Relaxed crystal structures

CsZnScSe2S (Cmcm), relaxed in r2SCAN:
{"group": "Cmcm", "cell": {"a": 3.954, "b": 15.862, "c": 10.318}, "sites": [["Cs", "4c", 0, 0.7367, 0.25], ["Sc", "4a", 0, 0, 0], ["Zn", "4c", 0, 0.4622, 0.25], ["Se", "8f", 0, 0.3856, 0.048], ["S", "4c", 0, 0.0463, 0.25]]}

CsCeZnSe2S (Cmcm), relaxed in r2SCAN:
{"group": "Cmcm", "cell": {"a": 4.251, "b": 15.739, "c": 11.122}, "sites": [["Cs", "4c", 0, 0.7319, 0.25], ["Ce", "4a", 0, 0, 0], ["Zn", "4c", 0, 0.4574, 0.25], ["Se", "8f", 0, 0.3763, 0.0644], ["S", "4c", 0, 0.0429, 0.25]]}

Cs2Zn2ZrSe4S (C2/m), relaxed in r2SCAN:
{"group": "C2/m", "cell": {"a": 16.283, "b": 4.02, "c": 9.907, "beta": 115.57}, "sites": [["Cs", "4i", 0.1831, 0, 0.7069], ["Zr", "2a", 0, 0, 0], ["Zn", "4i", 0.5401, 0, 0.3098], ["Se", "4i", 0.1242, 0, 0.291], ["Se", "4i", 0.4046, 0, 0.0564], ["S", "2d", 0, 0.5, 0.5]]}

Cs2ZnZrSe4 (Fddd), relaxed in r2SCAN:
{"group": "Fddd", "origin": 2, "cell": {"a": 6.226, "b": 18.894, "c": 28.081}, "sites": [["Zn", "8a", 0.125, 0.125, 0.125], ["Zr", "8b", 0.625, 0.125, 0.125], ["Cs", "16g", 0.125, 0.125, 0.4681], ["Se", "32h", 0.3687, 0.197, 0.1756]]}

CsZnAmSe2S (Cmcm), relaxed in r2SCAN:
{"group": "Cmcm", "cell": {"a": 4.18, "b": 15.662, "c": 11.033}, "sites": [["Cs", "4c", 0, 0.7314, 0.25], ["Am", "4a", 0, 0, 0], ["Zn", "4c", 0, 0.4587, 0.25], ["Se", "8f", 0, 0.3783, 0.0615], ["S", "4c", 0, 0.0428, 0.25]]}

Rb2Zn2ZrSeS4 (Cmcm), relaxed in r2SCAN:
{"group": "Cmcm", "cell": {"a": 3.862, "b": 14.812, "c": 18.055}, "sites": [["Rb", "8f", 0, 0.2629, 0.1272], ["Zr", "4a", 0, 0, 0], ["Zn", "8f", 0, 0.5362, 0.1544], ["S", "8f", 0, 0.9469, 0.136], ["S", "8f", 0, 0.612, 0.0319], ["Se", "4c", 0, 0.6455, 0.25]]}

Rb2Zn2HfS5 (Cmcm), relaxed in r2SCAN:
{"group": "Cmcm", "cell": {"a": 3.822, "b": 14.694, "c": 17.711}, "sites": [["Rb", "8f", 0, 0.2616, 0.1312], ["Hf", "4a", 0, 0, 0], ["Zn", "8f", 0, 0.5388, 0.1576], ["S", "8f", 0, 0.9481, 0.1378], ["S", "8f", 0, 0.6125, 0.0313], ["S", "4c", 0, 0.6439, 0.25]]}

Rb2Zn2ThSeS4 (Cmcm), relaxed in r2SCAN:
{"group": "Cmcm", "cell": {"a": 4.082, "b": 14.704, "c": 18.615}, "sites": [["Rb", "8f", 0, 0.2651, 0.1331], ["Th", "4a", 0, 0, 0], ["Zn", "8f", 0, 0.5378, 0.156], ["S", "8f", 0, 0.9497, 0.1433], ["S", "8f", 0, 0.6203, 0.0384], ["Se", "4c", 0, 0.6468, 0.25]]}

Rb2Zn2ThSe3S2 (Cmcm), relaxed in r2SCAN:
{"group": "Cmcm", "cell": {"a": 4.158, "b": 14.972, "c": 18.779}, "sites": [["Rb", "8f", 0, 0.2577, 0.1323], ["Th", "4a", 0, 0, 0], ["Zn", "8f", 0, 0.5381, 0.157], ["Se", "8f", 0, 0.943, 0.1473], ["S", "8f", 0, 0.6157, 0.0392], ["Se", "4c", 0, 0.646, 0.25]]}

K2Zn2ThSe3S2 (Cmcm), relaxed in r2SCAN:
{"group": "Cmcm", "cell": {"a": 4.131, "b": 14.351, "c": 18.724}, "sites": [["K", "8f", 0, 0.2545, 0.1348], ["Th", "4a", 0, 0, 0], ["Zn", "8f", 0, 0.5364, 0.1576], ["Se", "8f", 0, 0.9368, 0.1471], ["S", "8f", 0, 0.6203, 0.0411], ["Se", "4c", 0, 0.6501, 0.25]]}

Rb2Zn2ThSeS4 (Cmc21), relaxed in r2SCAN:
{"group": "Cmc2_1", "cell": {"a": 4.106, "b": 14.685, "c": 18.408}, "sites": [["Rb", "4a", 0, 0.2496, 0.136], ["Rb", "4a", 0, 0.2695, 0.3605], ["Th", "4a", 0, -0.0096, 0.003], ["Zn", "4a", 0, 0.5352, 0.164], ["Zn", "4a", 0, 0.5443, 0.3455], ["Se", "4a", 0, 0.937, 0.1557], ["S", "4a", 0, 0.9562, 0.3602], ["S", "4a", 0, 0.61, 0.0417], ["S", "4a", 0, 0.629, 0.4628], ["S", "4a", 0, 0.6432, 0.2519]]}

Rb2Zn2ThSeS4 (C2/m), relaxed in r2SCAN:
{"group": "C2/m", "cell": {"a": 15.083, "b": 4.105, "c": 10.06, "beta": 115.95}, "sites": [["Rb", "4i", 0.1866, 0, 0.7108], ["Th", "2a", 0, 0, 0], ["Zn", "4i", 0.5492, 0, 0.3078], ["S", "4i", 0.1316, 0, 0.2986], ["S", "4i", 0.4025, 0, 0.0709], ["Se", "2d", 0, 0.5, 0.5]]}
